Relaxed structures from a DFT study of the reaction Ga(CH3)3(g) + H* → Ga(CH3)2* + CH4(g) (exchange with a surface group; the molecule's C atom bonds to the surface group's H atom, and the rest of the molecule stays on the surface) at a surface N atom on H-covered GaN(000-1)

They can include metastable forms and reference structures, such as a clean host or a free molecule. Learned potentials proposed many of the starting structures, and made any amorphous part.

A slab (C3Ga49H36N51), relaxed in r2SCAN+rVV10 with the first 45 atoms held:
139
Lattice="11.0051 0 0 -5.5026 9.5307 0 0 0 27.5" pbc="T T F"
H 0.884 0.057 6
H 2.359 0.795 6
H 7.762 2.325 6
H 6.386 3.234 6
H 7.861 3.972 6
H 2.26 5.502 6
H 0.884 6.411 6
H 2.359 7.149 6
H -3.243 8.679 6
N 1.834 0 6.337
N 7.337 3.177 6.337
N 1.834 6.354 6.337
H 7.337 0 6.707
H -0.917 1.588 6.707
H 4.586 1.588 6.707
H 1.834 3.177 6.707
H -0.917 4.765 6.707
H 4.585 4.765 6.707
H -3.668 6.354 6.707
H -0.917 7.942 6.707
H 4.585 7.942 6.707
Ga 1.834 0 8.277
Ga 7.337 0 8.277
Ga -0.917 1.588 8.277
Ga 4.586 1.588 8.277
Ga 1.834 3.177 8.277
Ga 7.337 3.177 8.277
Ga -0.917 4.765 8.277
Ga 4.585 4.765 8.277
Ga -3.668 6.354 8.277
Ga 1.834 6.354 8.277
Ga -0.917 7.942 8.277
Ga 4.585 7.942 8.277
N 3.668 0 8.915
N 9.171 0 8.915
N 0.917 1.588 8.915
N 6.42 1.588 8.915
N -1.834 3.177 8.915
N 3.668 3.177 8.915
N 0.917 4.765 8.915
N 6.42 4.765 8.915
N -1.834 6.354 8.915
N 3.668 6.354 8.915
N -4.585 7.942 8.915
N 0.917 7.942 8.915
Ga 9.172 0.001 10.85
Ga 3.668 3.176 10.85
Ga -1.835 6.354 10.85
Ga 3.665 0 10.861
Ga 0.919 1.586 10.861
Ga 6.422 1.594 10.864
Ga 9.165 3.177 10.864
Ga 0.919 4.769 10.864
Ga 6.423 4.76 10.864
Ga 3.664 6.354 10.864
Ga -4.584 7.945 10.861
Ga 0.919 7.939 10.864
N 1.834 0 11.512
N 7.337 0.001 11.5
N -0.915 1.589 11.505
N 4.585 1.586 11.505
N 1.834 3.175 11.505
N 7.336 3.177 11.521
N -0.919 4.765 11.5
N 4.586 4.764 11.5
N -3.67 6.356 11.505
N 1.834 6.354 11.512
N -0.919 7.944 11.505
N 4.588 7.943 11.505
Ga 7.326 0.003 13.44
Ga -0.914 1.596 13.446
Ga 4.591 1.582 13.446
Ga 1.827 3.177 13.446
Ga -0.914 4.755 13.44
Ga 4.593 4.774 13.44
Ga 7.328 6.353 13.446
Ga -0.913 7.949 13.446
Ga 4.589 7.936 13.446
Ga 1.834 0 13.451
Ga 7.337 3.177 13.475
Ga 1.834 6.354 13.462
N 3.664 0.002 14.111
N 9.169 0.003 14.092
N 0.918 1.584 14.111
N 6.412 1.58 14.104
N -1.823 3.175 14.104
N 3.671 3.177 14.092
N 0.91 4.758 14.089
N 6.416 4.776 14.105
N -1.836 6.352 14.092
N 3.678 6.352 14.089
N -4.582 7.945 14.11
N 0.914 7.952 14.089
Ga 9.165 0 16.01
Ga 3.671 3.182 16.011
Ga 0.951 4.834 16.047
Ga -1.831 6.349 16.011
Ga 3.591 6.35 16.046
Ga 0.959 7.878 16.047
Ga 0.942 1.554 16.053
Ga 6.456 1.652 16.065
Ga 9.097 3.177 16.065
Ga 6.456 4.702 16.065
Ga -4.567 7.981 16.053
Ga -1.877 9.527 16.053
N 7.333 0 16.638
N -0.913 1.585 16.645
N 4.58 1.587 16.645
N 1.833 3.184 16.608
N -0.915 4.763 16.638
N 4.587 4.769 16.639
N -3.667 6.359 16.645
N -0.91 7.94 16.608
N 4.58 7.938 16.608
N 1.834 0 16.749
N 7.337 3.177 16.687
N 1.834 6.354 16.671
H 1.849 3.181 17.627
H -0.921 7.928 17.627
H 4.575 7.953 17.626
H 4.564 1.602 17.665
H 10.086 1.563 17.665
H -0.915 4.786 17.659
H 4.566 4.758 17.659
H -3.646 6.366 17.665
H 1.851 9.518 17.658
Ga 1.833 0 18.811
H 0.958 2.478 19.282
H 2.735 2.461 19.274
H -1.986 7.518 19.27
H 5.623 7.536 19.283
H -1.087 9.051 19.291
H 4.751 9.085 19.268
C 1.842 1.876 19.523
C -2.051 8.583 19.524
C 5.703 8.603 19.521
H 1.845 1.775 20.613
H -2.146 8.624 20.614
H 5.785 8.66 20.611

A slab (C2Ga49H32N51), relaxed in r2SCAN+rVV10 with the first 45 atoms held:
134
Lattice="11.0051 0 0 -5.5026 9.5307 0 0 0 27.5" pbc="T T F"
H 0.884 0.057 6
H 2.359 0.795 6
H 7.762 2.325 6
H 6.386 3.234 6
H 7.861 3.972 6
H 2.26 5.502 6
H 0.884 6.411 6
H 2.359 7.149 6
H -3.243 8.679 6
N 1.834 0 6.337
N 7.337 3.177 6.337
N 1.834 6.354 6.337
H 7.337 0 6.707
H -0.917 1.588 6.707
H 4.586 1.588 6.707
H 1.834 3.177 6.707
H -0.917 4.765 6.707
H 4.585 4.765 6.707
H -3.668 6.354 6.707
H -0.917 7.942 6.707
H 4.585 7.942 6.707
Ga 1.834 0 8.277
Ga 7.337 0 8.277
Ga -0.917 1.588 8.277
Ga 4.586 1.588 8.277
Ga 1.834 3.177 8.277
Ga 7.337 3.177 8.277
Ga -0.917 4.765 8.277
Ga 4.585 4.765 8.277
Ga -3.668 6.354 8.277
Ga 1.834 6.354 8.277
Ga -0.917 7.942 8.277
Ga 4.585 7.942 8.277
N 3.668 0 8.915
N 9.171 0 8.915
N 0.917 1.588 8.915
N 6.42 1.588 8.915
N -1.834 3.177 8.915
N 3.668 3.177 8.915
N 0.917 4.765 8.915
N 6.42 4.765 8.915
N -1.834 6.354 8.915
N 3.668 6.354 8.915
N -4.585 7.942 8.915
N 0.917 7.942 8.915
Ga 3.671 3.175 10.848
Ga -1.836 6.361 10.846
Ga 3.661 0.001 10.871
Ga 9.17 0 10.856
Ga 0.92 1.579 10.862
Ga 6.42 1.586 10.867
Ga 9.164 3.168 10.86
Ga 0.918 4.766 10.861
Ga 6.422 4.761 10.863
Ga 3.67 6.355 10.859
Ga 0.919 7.944 10.857
Ga -4.583 7.954 10.867
N 1.834 0.004 11.538
N -0.911 1.585 11.513
N 4.586 1.587 11.509
N 1.836 3.171 11.491
N 7.334 3.172 11.509
N -0.926 4.765 11.476
N 4.584 4.767 11.504
N -3.671 6.359 11.494
N 1.837 6.36 11.497
N -0.909 7.945 11.513
N 4.585 7.942 11.51
N 1.834 9.525 11.523
Ga 1.836 3.155 13.427
Ga -0.945 4.758 13.403
Ga 4.59 4.765 13.446
Ga 1.841 6.366 13.428
Ga 7.319 6.366 13.432
Ga 1.831 0.018 13.504
Ga -0.891 1.597 13.462
Ga 4.588 1.579 13.455
Ga 7.333 3.164 13.457
Ga 4.591 7.941 13.451
Ga -0.903 7.953 13.457
Ga 1.827 9.521 13.471
N 0.903 4.767 13.986
N 9.176 0.003 14.113
N 6.414 1.571 14.109
N -1.83 3.173 14.078
N 3.666 3.175 14.098
N 6.424 4.772 14.073
N -1.841 6.361 14.071
N 3.664 6.355 14.102
N 6.411 7.941 14.111
N -1.819 9.526 14.117
N 0.922 1.618 14.165
N 0.928 7.921 14.163
Ga 0.895 4.748 15.872
Ga 9.184 0.013 16.03
Ga 3.619 3.189 16.038
Ga 9.084 3.165 16.032
Ga 6.476 4.695 16.023
Ga 3.626 6.331 16.041
Ga -1.854 6.361 15.984
Ga 3.596 0.005 16.076
Ga 6.441 1.643 16.067
Ga 0.959 7.832 16.129
Ga -4.552 8.031 16.069
Ga 1.001 1.625 16.194
N -0.937 4.766 16.532
N 4.575 1.596 16.647
N 4.625 4.765 16.582
N 7.327 6.363 16.625
N 4.571 7.932 16.649
N 1.837 0.02 16.707
N -0.914 1.605 16.666
N 7.335 3.167 16.678
N -0.915 7.926 16.66
N 1.835 9.503 16.665
N 1.842 3.318 16.767
N 1.838 6.213 16.758
H -0.871 4.769 17.547
H 4.648 4.746 17.598
H -3.648 6.339 17.644
H 7.368 0.013 17.684
H 4.551 1.621 17.667
H 10.029 1.618 17.684
H -0.977 7.897 17.678
H 4.568 7.942 17.669
Ga 1.894 4.739 18.302
H -0.397 3.878 19.273
H -0.344 5.649 19.33
H 4.121 5.706 19.302
H 4.163 3.938 19.373
C 0.256 4.74 19.437
C 3.511 4.812 19.459
H 0.579 4.697 20.48
H 3.161 4.845 20.494
